Relaxed structures from a DFT study of interstitial H near the interface of amorphous SiO2 on amorphous InGaZnO4

They can include metastable forms and reference structures, such as a clean host or a free molecule. Learned potentials proposed many of the starting structures, and made any amorphous part.

A periodic cell (Ga20HIn20O150Si35Zn20, net moment 1 μB), relaxed in r2SCAN:
246
Lattice="11 0 0 0 11 0 0 0 26.3236" pbc="T T T"
Si 9.319 10.09 0.109
O 4.751 10.313 0.065
O 7.627 9.991 0.174
O 9.776 0.563 0.427
O 6.731 1.91 0.398
O 1.552 7.492 0.508
Zn 8.848 2.159 0.606
O 4.643 3.759 0.569
Zn 0.464 5.796 0.582
Ga 6.284 0.177 0.729
O 2.155 2.524 0.726
O 2.097 10.447 0.807
In 5.41 5.816 0.934
O 9.563 6.031 1.003
O 6.662 7.48 1.153
O 10.002 9.05 1.179
In 8.65 7.571 1.932
Ga 0.917 8.736 1.9
Zn 3.007 3.897 1.975
In 1.898 1.022 2.196
O 9.06 3.246 2.18
O 1.08 4.754 2.194
O 6.064 10.816 2.493
O 4.303 5.424 2.68
Zn 4.624 9.402 2.675
O 2.7 8.473 2.825
Ga 10.704 3.633 2.859
O 10.957 7.494 3.091
O 0.733 10.268 3.145
O 6.022 2.875 3.168
O 0.47 2.043 3.344
O 3.515 10.952 3.318
O 3.161 2.561 3.447
Zn 7.875 2.498 3.475
Zn 3.674 7.018 3.733
O 8.174 8.567 3.699
Ga 5.57 4.542 3.782
O 7.03 5.666 3.905
Zn 0.817 5.931 3.897
Zn 7.412 10.31 3.857
In 5.036 1.241 4.001
Ga 2.256 9.858 4.143
O 8.569 0.842 4.237
O 5.139 8.254 4.227
O 10.379 4.552 4.498
In 10.651 0.621 4.66
In 9.981 8.198 4.811
O 2.43 6.167 4.949
Zn 6.841 7.438 4.858
Ga 2.556 2.237 5.169
O 6.175 10.933 5.279
O 1.762 0.585 5.408
In 8.418 4.958 5.357
O 4.787 4.611 5.452
O 7.301 3.171 5.603
O 2.677 9.041 5.703
O 10.58 9.863 5.798
O 4.258 1.919 5.937
O 8.623 6.968 5.884
Zn 5.033 9.371 5.928
O 0.234 7.017 6.122
O 10.114 1.871 6.315
O 1.865 3.585 6.282
Zn 10.867 3.666 6.306
Ga 3.166 4.985 6.271
In 7.918 1.225 6.357
Ga 1.949 7.543 6.501
Ga 5.65 3.511 6.725
O 6.197 7.968 6.872
O 9.445 4.77 7.298
In 2.002 10.507 7.253
O 3.195 6.452 7.414
Ga 10.012 6.628 7.495
O 8.126 10.496 7.527
O 6.145 1.849 7.634
O 4.253 10.164 7.57
Ga 4.52 0.984 7.67
O 6.529 4.914 7.721
Zn 10.006 9.844 7.66
O 3.998 3.942 7.908
Ga 7.504 8.778 7.892
Zn 5.311 6.614 8.032
O 1.614 8.612 8.173
O 2.768 1.277 8.284
Zn 10.39 1.673 8.319
O 9.218 8.111 8.315
O 8.51 2.221 8.467
Ga 2.42 3.07 8.485
O 0.328 10.991 8.471
Ga 7.971 4.037 8.579
O 0.581 3.236 8.801
O 0.397 6.136 8.762
Ga 6.873 1.453 9.407
In 2.279 6.98 9.408
O 4.375 7.621 9.495
O 6.839 9.014 9.617
O 5.083 0.698 9.706
Ga 10.791 4.675 9.672
In 4.775 9.607 9.714
Zn 4.931 4.199 9.816
O 8.945 4.926 9.921
O 6.685 3.274 9.983
Zn 0.931 9.645 9.961
O 3.203 3.08 10.274
O 3.426 5.615 10.604
O 6.197 5.924 10.584
O 2.844 10.105 10.73
O 10.3 10.299 10.834
O 7.704 0.69 10.894
In 3.133 1.127 10.863
In 8.356 9.602 10.878
Ga 7.92 5.934 11.105
O 1.368 8.021 11.114
O 0.552 4.981 11.336
Ga 4.743 6.752 11.319
O 9.783 2.564 11.463
Zn 2.431 4.273 11.571
Ga 10.523 0.889 11.741
O 8.966 7.311 11.679
In 7.754 2.656 11.819
O 1.244 1.55 11.921
O 4.749 8.494 12.062
In 0.139 6.883 12.354
O 5.757 2.592 12.477
O 7.666 4.744 12.64
Zn 10.859 3.737 12.655
In 2.68 8.961 12.708
O 7.564 9.462 12.821
O 3.622 1.066 12.954
O 4.491 5.723 13.13
H 8.47 4.895 13.181
O 9.91 0.06 13.374
Si 5.079 1.505 13.543
O 2.339 4.22 13.486
O 2.123 6.927 13.463
Ga 5.752 9.184 13.53
O 5.934 0.128 13.649
Zn 7.903 0.223 13.649
O 10.134 5.441 13.633
Zn 8.523 7.931 13.57
O 10.435 8.404 13.69
O 1.358 10.265 13.806
Si 3.023 5.646 13.933
In 1.818 1.615 13.98
O 8.221 2.118 14.006
In 5.721 4.183 14
Si 10.806 9.912 14.141
O 10.889 2.613 14.195
O 6.66 7.753 14.432
O 4.062 9.227 14.507
O 4.955 2.436 14.833
Si 9.472 2.524 14.987
Si 9.776 5.436 15.222
O 8.679 6.639 15.441
O 6.424 5.256 15.511
O 3.399 5.646 15.519
O 9.109 4.008 15.557
Si 7.022 6.709 15.635
O 10.329 10.032 15.696
O 2.106 1.921 15.927
O 0.082 5.67 16.115
Si 4.051 9.66 16.088
O 9.68 1.533 16.24
O 5.362 10.582 16.284
O 7.872 10.733 16.502
O 2.732 10.455 16.552
Si 9.47 10.992 16.673
Si 3.573 5.106 17.042
Si 2.463 0.962 17.143
O 4.393 3.736 17.057
O 6.663 7.334 17.074
O 4.244 8.407 17.073
Si 6.488 0.175 17.256
O 6.301 1.778 17.388
Si 0.575 5.497 17.641
O 2.083 4.921 17.668
Si 4.95 2.517 17.935
Si 5.266 7.466 17.893
O 3.775 1.407 18.003
O 4.444 6.087 18.002
O 1.255 0.928 18.215
O 9.922 10.739 18.193
O 0.547 6.991 18.273
O 10.566 4.537 18.473
O 6.431 10.537 18.742
Si 10.912 0.702 19.052
O 10.063 2.061 19.281
O 5.733 8.07 19.329
O 5.34 3.082 19.409
O 2.58 8.096 19.596
Si 1.129 7.382 19.718
Si 10.332 3.571 19.755
Si 5.848 9.597 19.912
O 4.318 9.948 20.33
O 3.123 4.037 20.426
O 0.278 0.037 20.468
O 0.141 8.406 20.485
O 1.306 6.028 20.57
O 0.658 3.511 20.666
Si 4.702 3.848 20.665
O 9.109 4.111 20.69
O 5.289 5.349 20.865
Si 3.313 8.806 20.865
Si 1.768 4.579 21.09
Si 0.594 9.721 21.334
O 6.708 9.765 21.259
O 4.038 7.636 21.733
O 2.163 9.557 21.715
O 4.948 2.998 22.016
Si 5.02 6.394 22.072
Si 8.815 3.965 22.277
O 6.474 6.968 22.43
O 7.528 3.032 22.525
O 1.919 4.715 22.685
O 10.815 9.82 22.721
O 8.895 8.04 22.844
Si 6.74 10.361 22.787
O 6.063 0.828 22.865
Si 6.096 2.427 22.994
O 10.152 3.42 23.001
O 8.534 5.411 23.009
O 8.322 10.604 23.099
Si 7.851 6.881 23.229
O 4.377 5.548 23.323
Si 9.423 9.475 23.419
O 6.076 9.364 23.846
Si 2.921 5.063 23.893
O 5.764 2.887 24.514
Si 10.568 3.441 24.575
O 2.369 6.361 24.706
O 0.739 2.354 24.814
O 2.966 3.704 24.788
O 7.585 6.924 24.836
O 9.692 9.422 25
O 2.993 0.933 25.125
O 2.837 9.096 25.073
O 10.909 4.933 25.164
O 9.135 3.173 25.328
Si 2.245 2.377 25.432
In 8.71 5.271 25.651
Si 2.756 7.584 25.703
In 6.194 8.461 25.653
Si 3.152 10.485 25.898
Si 5.944 3.222 26.088
O 4.309 7.288 26.184
O 6.872 4.562 26.301

A periodic cell (Ga20HIn20O150Si35Zn20, net moment 1 μB), relaxed in r2SCAN:
246
Lattice="11 0 0 0 11 0 0 0 26.3236" pbc="T T T"
Si 9.323 10.088 0.108
O 4.758 10.313 0.056
O 7.631 9.989 0.172
O 9.781 0.561 0.424
O 6.736 1.909 0.403
O 1.553 7.492 0.506
Zn 8.853 2.156 0.604
O 4.647 3.758 0.569
Zn 0.466 5.795 0.581
Ga 6.287 0.175 0.728
O 2.159 2.526 0.723
O 2.105 10.45 0.804
In 5.411 5.815 0.933
O 9.565 6.032 1
O 6.663 7.48 1.152
O 10.003 9.048 1.181
In 8.65 7.57 1.93
Ga 0.916 8.732 1.901
Zn 3.008 3.897 1.974
In 1.899 1.022 2.193
O 9.06 3.244 2.178
O 1.079 4.753 2.195
O 6.063 10.812 2.491
O 4.302 5.423 2.679
Zn 4.622 9.4 2.677
O 2.699 8.472 2.825
Ga 10.703 3.631 2.858
O 10.957 7.491 3.091
O 0.732 10.266 3.142
O 6.021 2.874 3.167
O 0.47 2.041 3.342
O 3.515 10.95 3.317
O 3.158 2.56 3.445
Zn 7.874 2.496 3.471
Zn 3.672 7.016 3.733
O 8.173 8.565 3.699
Ga 5.567 4.541 3.781
O 7.029 5.664 3.905
Zn 0.815 5.928 3.9
Zn 7.41 10.309 3.856
In 5.034 1.24 4
Ga 2.254 9.859 4.142
O 8.568 0.841 4.234
O 5.137 8.252 4.228
O 10.377 4.548 4.498
In 10.65 0.619 4.658
In 9.98 8.197 4.809
O 2.429 6.165 4.949
Zn 6.84 7.436 4.858
Ga 2.552 2.235 5.167
O 6.173 10.932 5.277
O 1.759 0.582 5.404
In 8.416 4.954 5.356
O 4.784 4.61 5.451
O 7.299 3.169 5.602
O 2.673 9.039 5.702
O 10.58 9.861 5.797
O 4.254 1.918 5.932
O 8.623 6.965 5.882
Zn 5.032 9.369 5.928
O 0.232 7.014 6.119
O 10.114 1.863 6.319
O 1.861 3.583 6.28
Zn 10.863 3.659 6.307
Ga 3.162 4.981 6.272
In 7.917 1.223 6.356
Ga 1.947 7.541 6.499
Ga 5.646 3.508 6.722
O 6.195 7.966 6.874
O 9.443 4.769 7.301
In 1.99 10.504 7.252
O 3.193 6.45 7.414
Ga 10.008 6.629 7.49
O 8.121 10.492 7.525
O 6.136 1.843 7.626
O 4.248 10.161 7.568
Ga 4.507 0.982 7.666
O 6.526 4.91 7.718
Zn 10 9.84 7.656
O 3.993 3.939 7.907
Ga 7.499 8.776 7.899
Zn 5.307 6.61 8.028
O 1.61 8.609 8.171
O 2.753 1.274 8.269
Zn 10.382 1.668 8.332
O 9.214 8.108 8.314
O 8.502 2.22 8.46
Ga 2.416 3.064 8.482
O 0.317 10.982 8.479
Ga 7.965 4.033 8.578
O 0.577 3.234 8.805
O 0.394 6.139 8.758
Ga 6.856 1.453 9.393
In 2.276 6.984 9.406
O 4.374 7.619 9.496
O 6.838 9.016 9.625
O 5.063 0.703 9.699
Ga 10.785 4.679 9.661
In 4.77 9.609 9.709
Zn 4.926 4.192 9.816
O 8.941 4.911 9.928
O 6.678 3.269 9.982
Zn 0.926 9.646 9.973
O 3.202 3.072 10.271
O 3.414 5.614 10.608
O 6.191 5.915 10.581
O 2.841 10.104 10.728
O 7.676 0.682 10.87
In 3.128 1.123 10.884
In 8.359 9.627 10.879
O 10.316 10.31 10.874
Ga 7.914 5.929 11.102
O 1.364 8.01 11.114
O 0.532 4.977 11.342
Ga 4.739 6.749 11.313
O 9.776 2.521 11.462
Zn 2.396 4.271 11.543
O 8.96 7.306 11.671
Ga 10.573 0.878 11.817
In 7.753 2.626 11.811
O 1.267 1.608 11.962
O 4.745 8.485 12.066
In 0.126 6.888 12.361
O 5.774 2.587 12.489
Zn 10.763 3.749 12.627
O 7.668 4.731 12.637
In 2.679 8.943 12.711
O 7.562 9.477 12.822
O 3.627 1.082 12.969
O 4.499 5.695 13.125
H 8.466 4.903 13.183
O 9.922 0.052 13.421
O 2.121 6.865 13.448
O 2.379 4.158 13.485
Ga 5.756 9.181 13.53
Si 5.089 1.506 13.553
O 10.103 5.445 13.642
Zn 8.513 7.934 13.557
O 5.942 0.132 13.673
Zn 7.918 0.21 13.711
O 10.409 8.382 13.71
O 1.368 10.187 13.776
Si 3.042 5.613 13.932
In 1.927 1.93 13.99
O 8.231 2.117 14.019
In 5.761 4.182 13.997
O 10.887 2.663 14.192
Si 10.832 9.886 14.156
O 6.677 7.734 14.412
O 4.083 9.209 14.514
O 4.93 2.455 14.83
Si 9.482 2.53 14.999
Si 9.768 5.435 15.24
O 6.423 5.259 15.524
O 3.401 5.611 15.516
O 8.682 6.635 15.488
O 9.104 4.006 15.582
Si 7.026 6.712 15.64
O 10.365 10.011 15.718
O 2.092 1.992 15.972
O 0.094 5.658 16.11
Si 4.056 9.674 16.084
O 9.715 1.526 16.236
O 5.383 10.571 16.287
O 2.745 10.501 16.509
O 7.895 10.74 16.484
Si 9.499 10.985 16.671
Si 3.581 5.096 17.049
Si 2.468 0.986 17.144
O 4.418 3.738 17.078
O 6.636 7.367 17.057
O 4.213 8.434 17.094
Si 6.511 0.17 17.252
O 6.315 1.772 17.387
Si 0.586 5.495 17.639
O 2.091 4.91 17.671
Si 4.968 2.51 17.947
Si 5.248 7.486 17.89
O 3.788 1.407 18.007
O 4.438 6.1 17.995
O 1.269 0.914 18.224
O 9.925 10.741 18.199
O 0.569 6.992 18.264
O 10.57 4.546 18.475
O 6.46 10.533 18.739
Si 10.92 0.701 19.056
O 10.077 2.065 19.277
O 5.731 8.075 19.328
O 5.361 3.068 19.423
O 2.597 8.108 19.591
Si 1.151 7.385 19.709
Si 10.339 3.575 19.754
Si 5.862 9.6 19.91
O 4.335 9.96 20.331
O 3.131 4.015 20.422
O 0.276 0.038 20.475
O 0.159 8.403 20.48
O 1.338 6.03 20.557
O 0.663 3.519 20.666
Si 4.711 3.84 20.67
O 9.113 4.11 20.689
O 5.284 5.348 20.863
Si 3.327 8.817 20.862
Si 1.782 4.578 21.084
Si 0.604 9.72 21.333
O 6.723 9.766 21.256
O 4.049 7.644 21.731
O 2.175 9.566 21.71
O 4.955 2.998 22.026
Si 5.025 6.397 22.069
Si 8.822 3.962 22.277
O 6.484 6.964 22.419
O 7.537 3.028 22.525
O 1.932 4.719 22.679
O 10.828 9.806 22.723
O 8.902 8.036 22.845
Si 6.753 10.359 22.786
O 6.073 0.825 22.871
Si 6.107 2.424 22.999
O 10.16 3.42 23
O 8.538 5.407 23.011
O 8.335 10.602 23.098
Si 7.855 6.878 23.227
O 4.384 5.556 23.325
Si 9.433 9.469 23.419
O 6.089 9.358 23.841
Si 2.928 5.066 23.891
O 5.776 2.886 24.518
Si 10.574 3.441 24.574
O 2.372 6.362 24.704
O 0.746 2.355 24.811
O 2.973 3.707 24.785
O 7.583 6.92 24.833
O 9.699 9.417 25.001
O 3 0.935 25.122
O 2.84 9.097 25.071
O 10.913 4.932 25.164
O 9.141 3.171 25.326
Si 2.252 2.379 25.429
In 8.713 5.269 25.649
Si 2.758 7.585 25.702
In 6.196 8.461 25.651
Si 3.158 10.487 25.894
Si 5.951 3.221 26.093
O 4.311 7.289 26.184
O 6.879 4.561 26.31

A periodic cell (Ga20HIn20O150Si35Zn20, charge -1), relaxed in r2SCAN:
246
Lattice="11 0 0 0 11 0 0 0 26.3236" pbc="T T T"
O 6.876 4.562 0.014
O 4.76 10.32 0.034
Si 9.312 10.084 0.099
O 7.62 9.98 0.157
O 9.753 0.564 0.403
O 6.718 1.907 0.401
O 1.539 7.5 0.522
Zn 8.843 2.162 0.634
O 4.633 3.773 0.566
Zn 0.452 5.796 0.601
Ga 6.284 0.172 0.726
O 2.164 2.531 0.723
O 2.115 10.467 0.806
In 5.403 5.814 0.952
O 9.548 6.048 0.994
O 6.653 7.479 1.157
O 9.991 9.054 1.181
In 8.643 7.579 1.935
Ga 0.916 8.724 1.929
Zn 2.99 3.902 1.998
In 1.912 1.028 2.202
O 9.032 3.264 2.189
O 1.061 4.757 2.204
O 6.073 10.786 2.482
O 4.307 5.412 2.692
Zn 4.641 9.383 2.725
O 2.709 8.468 2.833
Ga 10.678 3.642 2.877
O 5.995 2.859 3.149
O 10.944 7.489 3.099
O 0.743 10.26 3.134
O 0.423 2.024 3.279
O 3.531 10.938 3.313
O 3.129 2.541 3.436
Zn 7.862 2.535 3.513
O 8.164 8.564 3.689
Ga 5.571 4.523 3.804
Zn 3.658 7.003 3.757
O 7.033 5.64 3.925
Zn 0.792 5.926 3.948
Zn 7.421 10.309 3.873
In 5.052 1.214 4.01
O 8.566 0.849 4.234
Ga 2.259 9.868 4.154
O 5.14 8.213 4.252
O 10.355 4.556 4.506
In 10.659 0.637 4.65
In 9.962 8.202 4.818
O 2.429 6.146 4.943
Zn 6.836 7.41 4.891
Ga 2.584 2.228 5.188
O 6.156 10.871 5.262
O 1.773 0.571 5.372
O 7.315 3.155 5.533
O 4.787 4.595 5.465
In 8.393 4.963 5.45
O 2.66 9.023 5.701
O 10.555 9.882 5.771
O 4.287 1.907 5.905
O 8.6 6.984 5.866
Zn 5.036 9.31 5.969
O 0.214 7.03 6.111
O 1.882 3.592 6.235
O 10.155 1.896 6.295
Zn 10.905 3.697 6.345
Ga 3.174 4.992 6.303
In 7.985 1.274 6.361
Ga 1.917 7.548 6.536
Ga 5.65 3.51 6.751
O 6.224 7.927 6.924
O 9.508 4.804 7.306
In 2.024 10.509 7.252
O 3.039 6.406 7.449
Ga 10.048 6.65 7.539
O 8.147 10.534 7.494
O 6.175 1.819 7.569
O 6.666 4.899 7.619
O 4.26 10.141 7.563
Ga 4.543 0.959 7.667
Zn 10.042 9.893 7.662
O 4.033 3.924 7.918
Ga 7.529 8.829 7.859
O 2.78 1.296 8.156
O 1.615 8.64 8.189
O 9.248 8.17 8.251
O 0.355 0.034 8.444
Zn 10.424 1.711 8.354
O 8.543 2.234 8.415
Zn 5.719 6.594 8.395
Ga 2.454 3.044 8.526
Ga 7.973 4.027 8.666
O 0.615 3.294 8.762
O 0.394 6.182 8.8
Ga 6.895 1.391 9.341
In 2.327 6.964 9.418
O 4.394 7.614 9.507
O 5.085 0.688 9.646
O 6.868 8.994 9.58
Ga 10.766 4.707 9.675
In 4.809 9.593 9.751
O 6.656 3.211 9.886
Zn 4.913 4.123 9.909
O 8.939 4.918 9.963
Zn 1.015 9.657 9.991
O 3.203 3.023 10.293
O 6.231 5.926 10.383
O 3.459 5.566 10.61
O 7.736 0.582 10.762
In 8.477 9.466 10.843
O 2.923 10.137 10.763
O 10.389 10.301 10.819
In 3.271 1.13 11.073
O 1.46 8.011 11.098
O 0.526 4.95 11.344
Ga 7.891 5.924 11.345
Ga 4.811 6.698 11.343
O 9.799 2.454 11.367
O 9.173 7.346 11.369
Zn 2.348 4.261 11.54
In 7.741 2.516 11.747
Ga 10.634 0.861 11.792
O 1.333 1.555 11.97
O 4.784 8.455 12.083
O 5.69 2.415 12.271
In 0.136 6.922 12.299
O 7.741 4.448 12.524
Zn 10.415 3.859 12.574
H 7.151 6.776 12.685
In 2.724 8.888 12.748
O 7.564 9.42 12.732
O 4.588 5.675 13.077
O 3.627 1.121 13.174
O 9.953 0.027 13.365
O 2.198 6.828 13.39
Zn 8.4 7.773 13.423
O 2.472 4.141 13.473
Zn 7.948 0.123 13.617
Si 5.165 1.542 13.558
O 10.17 5.53 13.618
Ga 5.778 9.199 13.557
O 5.965 0.12 13.667
O 10.299 8.344 13.664
O 1.341 10.043 13.77
In 6.103 4.262 13.861
Si 3.136 5.595 13.898
O 8.221 2.016 13.97
In 1.875 2.069 13.983
O 10.832 2.713 14.111
Si 10.792 9.818 14.115
O 4.062 9.234 14.52
O 5.273 2.587 14.763
O 6.697 8.12 14.774
Si 9.44 2.521 14.931
Si 9.714 5.44 15.167
O 6.286 5.478 15.444
O 9.015 4.006 15.468
O 3.396 5.645 15.498
O 8.652 6.646 15.461
Si 7.023 6.844 15.718
O 10.311 9.996 15.675
O 2.133 1.982 15.958
O 0.014 5.601 16.109
Si 4.069 9.693 16.086
O 9.72 1.537 16.186
O 5.336 10.678 16.278
O 7.877 10.765 16.52
O 2.742 10.473 16.577
Si 9.483 10.997 16.629
Si 3.58 5.113 17.015
Si 2.478 0.987 17.144
O 4.42 3.753 17.061
O 4.331 8.458 17.085
Si 6.489 0.197 17.255
O 6.725 7.266 17.256
O 6.327 1.798 17.44
O 2.077 4.901 17.625
Si 0.566 5.473 17.606
Si 4.965 2.537 17.945
Si 5.273 7.465 17.939
O 3.787 1.432 18.017
O 4.388 6.118 18.008
O 1.273 0.964 18.227
O 0.566 6.973 18.239
O 9.945 10.756 18.154
O 10.573 4.54 18.495
O 6.404 10.517 18.731
Si 10.917 0.712 19.028
O 10.06 2.063 19.291
O 5.342 3.102 19.428
O 5.665 8.07 19.406
O 2.576 8.115 19.587
Si 1.133 7.378 19.682
Si 10.326 3.572 19.763
Si 5.816 9.613 19.922
O 0.261 0.029 20.445
O 3.103 4.009 20.447
O 4.294 9.983 20.366
O 0.13 8.391 20.453
O 1.322 6.035 20.553
O 0.636 3.521 20.7
Si 4.686 3.853 20.674
O 9.097 4.108 20.701
O 5.247 5.365 20.872
Si 3.293 8.821 20.865
Si 1.756 4.587 21.093
Si 0.567 9.71 21.304
O 6.689 9.8 21.265
O 2.129 9.553 21.714
O 4.005 7.653 21.755
O 4.947 3.012 22.032
Si 4.991 6.413 22.074
Si 8.805 3.96 22.284
O 6.455 6.971 22.424
O 7.528 3.014 22.535
O 1.905 4.748 22.69
O 10.778 9.81 22.689
Si 6.715 10.364 22.799
O 6.04 0.833 22.911
O 8.871 8.031 22.851
Si 6.089 2.434 23.009
O 10.141 3.426 23.019
O 8.506 5.402 23.023
O 8.296 10.598 23.126
Si 7.824 6.876 23.231
O 4.365 5.569 23.338
Si 9.404 9.468 23.416
O 6.051 9.351 23.843
Si 2.909 5.076 23.898
O 5.769 2.917 24.524
Si 10.559 3.443 24.591
O 2.357 6.361 24.732
O 0.733 2.359 24.824
O 2.96 3.708 24.778
O 7.554 6.918 24.839
O 9.698 9.411 24.994
O 2.992 0.94 25.113
O 2.832 9.097 25.081
O 10.899 4.937 25.178
O 9.129 3.174 25.348
Si 2.244 2.383 25.432
In 8.698 5.273 25.651
Si 2.746 7.59 25.721
In 6.173 8.462 25.657
Si 3.157 10.494 25.892
Si 5.941 3.229 26.103
O 4.298 7.291 26.206

A periodic cell (Ga20HIn20O150Si35Zn20, charge -1), relaxed in r2SCAN:
246
Lattice="11 0 0 0 11 0 0 0 26.3236" pbc="T T T"
O 6.863 4.573 0.025
O 4.745 10.334 0.038
Si 9.297 10.095 0.089
O 7.604 9.996 0.157
O 9.744 0.576 0.373
O 6.702 1.92 0.411
O 1.532 7.52 0.526
Zn 8.834 2.168 0.622
O 4.616 3.795 0.571
Zn 0.454 5.813 0.57
Ga 6.266 0.184 0.735
O 2.152 2.546 0.717
O 2.106 10.477 0.822
In 5.391 5.831 0.963
O 9.555 6.073 0.979
O 6.652 7.487 1.145
O 9.979 9.078 1.179
In 8.639 7.587 1.932
Ga 0.904 8.749 1.93
Zn 2.988 3.915 1.997
O 9.023 3.313 2.141
In 1.918 1.052 2.203
O 1.066 4.786 2.18
O 6.053 10.799 2.492
O 4.291 5.441 2.701
Zn 4.624 9.405 2.737
Ga 10.669 3.677 2.837
O 2.696 8.493 2.842
O 5.959 2.882 3.141
O 10.922 7.529 3.105
O 0.405 2.051 3.237
O 0.719 10.273 3.16
O 3.526 10.957 3.35
O 3.12 2.537 3.422
Zn 7.838 2.61 3.468
O 8.125 8.565 3.672
Ga 5.559 4.545 3.812
Zn 3.65 7.028 3.773
Zn 7.458 10.342 3.832
O 7.013 5.676 3.915
Zn 0.796 5.962 3.906
In 5.058 1.234 4.048
O 8.537 0.925 4.154
Ga 2.247 9.891 4.164
O 5.117 8.254 4.281
O 10.323 4.63 4.438
In 10.622 0.671 4.604
In 9.924 8.244 4.817
Zn 6.825 7.438 4.898
O 2.396 6.196 4.953
Ga 2.543 2.217 5.168
O 6.24 10.91 5.282
O 1.7 0.57 5.398
In 8.379 4.984 5.437
O 7.302 3.196 5.505
O 4.77 4.606 5.462
O 2.589 9.064 5.724
O 10.076 10.023 5.76
O 4.209 1.834 5.928
O 8.59 6.992 5.877
Zn 5.082 9.358 5.979
O 1.811 3.63 6.08
O 0.186 7.156 6.135
O 10.136 1.965 6.209
Zn 10.884 3.763 6.235
In 7.968 1.282 6.3
Ga 3.125 4.976 6.292
Ga 1.914 7.566 6.542
Ga 5.612 3.542 6.786
O 6.227 7.962 6.938
O 9.53 4.83 7.284
In 2.09 10.556 7.298
O 3.019 6.416 7.445
O 6.181 1.884 7.537
Ga 10.004 6.701 7.525
O 4.262 10.152 7.551
Ga 4.603 0.958 7.747
O 6.652 4.898 7.667
Zn 9.956 10.009 7.708
O 3.948 3.955 7.802
O 7.922 10.702 7.816
Ga 7.474 8.852 7.953
Zn 10.536 1.821 8.233
O 9.226 8.261 8.228
O 1.655 8.677 8.234
O 8.633 2.225 8.335
Zn 5.607 6.479 8.319
O 0.359 0.095 8.36
O 2.857 1.302 8.378
Ga 2.567 3.1 8.658
Ga 7.974 3.967 8.668
O 0.723 3.344 8.812
O 0.34 6.25 8.809
Ga 7.135 1.144 9.214
In 2.31 6.97 9.422
O 4.456 7.518 9.498
O 5.249 0.579 9.619
Ga 10.757 4.741 9.652
O 6.886 8.837 9.697
In 4.857 9.51 9.809
O 6.827 3 9.877
O 8.919 4.922 9.937
Zn 1.033 9.605 9.968
O 3.367 3.067 10.407
Zn 5.212 3.797 10.549
O 6.14 5.643 10.595
O 2.965 10.081 10.743
O 10.417 10.257 10.743
O 7.84 0.464 10.804
O 3.249 5.681 10.752
In 8.529 9.363 10.9
In 3.224 1.081 10.981
O 1.446 8.02 11.139
O 9.825 2.427 11.318
O 0.462 4.926 11.353
Ga 7.893 5.838 11.392
Ga 4.743 6.617 11.367
O 9.166 7.279 11.401
Zn 2.283 4.251 11.575
Ga 10.633 0.823 11.709
In 7.79 2.392 11.73
O 1.332 1.524 11.899
O 4.786 8.394 12.082
O 5.687 2.498 12.21
In 0.164 6.883 12.322
Zn 10.311 3.855 12.564
O 7.852 4.335 12.554
H 7.201 6.662 12.78
In 2.722 8.848 12.761
O 7.584 9.344 12.793
O 3.622 1.161 13.091
O 4.591 5.592 13.118
O 9.961 10.994 13.293
O 2.207 6.802 13.433
O 5.953 0.129 13.522
Si 5.154 1.557 13.482
O 2.433 4.113 13.507
Zn 8.429 7.699 13.474
Ga 5.783 9.167 13.546
Zn 7.953 0.072 13.606
O 10.171 5.527 13.643
O 10.325 8.331 13.656
O 1.356 10.057 13.763
In 1.848 2.03 13.937
In 6.191 4.255 13.901
Si 3.132 5.55 13.926
O 8.214 1.955 13.982
O 10.811 2.689 14.079
Si 10.802 9.816 14.085
O 4.072 9.239 14.501
O 5.314 2.562 14.711
O 6.647 8.089 14.813
Si 9.435 2.494 14.923
Si 9.71 5.419 15.184
O 8.997 3.982 15.452
O 6.3 5.447 15.499
O 3.39 5.628 15.524
O 8.649 6.635 15.472
O 10.299 10.008 15.637
Si 7.016 6.83 15.752
O 2.15 1.938 15.91
O 0.006 5.566 16.128
Si 4.087 9.683 16.072
O 9.728 1.534 16.192
O 5.348 10.684 16.235
O 7.878 10.762 16.517
O 2.754 10.443 16.577
Si 9.485 10.991 16.618
Si 3.575 5.099 17.036
Si 2.481 0.965 17.117
O 4.42 3.741 17.067
O 4.364 8.451 17.07
Si 6.485 0.193 17.241
O 6.738 7.241 17.296
O 6.323 1.793 17.44
Si 0.563 5.453 17.623
O 2.075 4.881 17.65
O 3.783 1.415 18
Si 4.958 2.522 17.951
O 4.38 6.113 18.023
Si 5.276 7.455 17.953
O 9.955 10.735 18.138
O 1.269 0.962 18.193
O 0.555 6.96 18.24
O 10.566 4.523 18.507
O 6.377 10.504 18.711
Si 10.924 0.697 19.01
O 10.063 2.042 19.287
O 5.323 3.079 19.439
O 5.649 8.069 19.42
O 2.559 8.112 19.584
Si 1.119 7.37 19.683
Si 10.317 3.55 19.769
Si 5.795 9.617 19.919
O 0.282 0.014 20.423
O 4.271 9.983 20.363
O 3.089 4.002 20.454
O 0.114 8.38 20.456
O 1.309 6.026 20.551
O 0.623 3.51 20.712
Si 4.67 3.843 20.682
O 9.076 4.08 20.693
O 5.236 5.353 20.873
Si 3.278 8.815 20.863
Si 1.741 4.581 21.1
Si 0.557 9.702 21.301
O 6.668 9.822 21.259
O 3.993 7.646 21.748
O 2.114 9.534 21.723
O 4.926 3.009 22.044
Si 4.981 6.41 22.07
Si 8.787 3.955 22.279
O 6.443 6.973 22.414
O 7.508 3.015 22.542
O 1.891 4.758 22.694
O 10.756 9.823 22.677
O 8.857 8.036 22.839
Si 6.696 10.37 22.799
O 6.021 0.836 22.93
Si 6.071 2.437 23.023
O 10.126 3.425 23.01
O 8.496 5.406 22.999
O 8.277 10.602 23.123
Si 7.814 6.876 23.219
O 4.354 5.574 23.339
Si 9.386 9.471 23.408
O 6.035 9.347 23.837
Si 2.898 5.084 23.901
O 5.754 2.928 24.536
Si 10.544 3.452 24.581
O 2.349 6.369 24.741
O 0.718 2.369 24.818
O 2.95 3.714 24.775
O 7.545 6.916 24.827
O 9.677 9.409 24.988
O 2.972 0.946 25.116
O 2.816 9.111 25.085
O 10.885 4.946 25.163
O 9.112 3.187 25.336
Si 2.228 2.392 25.429
In 8.684 5.279 25.657
Si 2.738 7.603 25.724
In 6.169 8.469 25.652
Si 3.143 10.505 25.899
Si 5.926 3.243 26.114
O 4.289 7.307 26.208
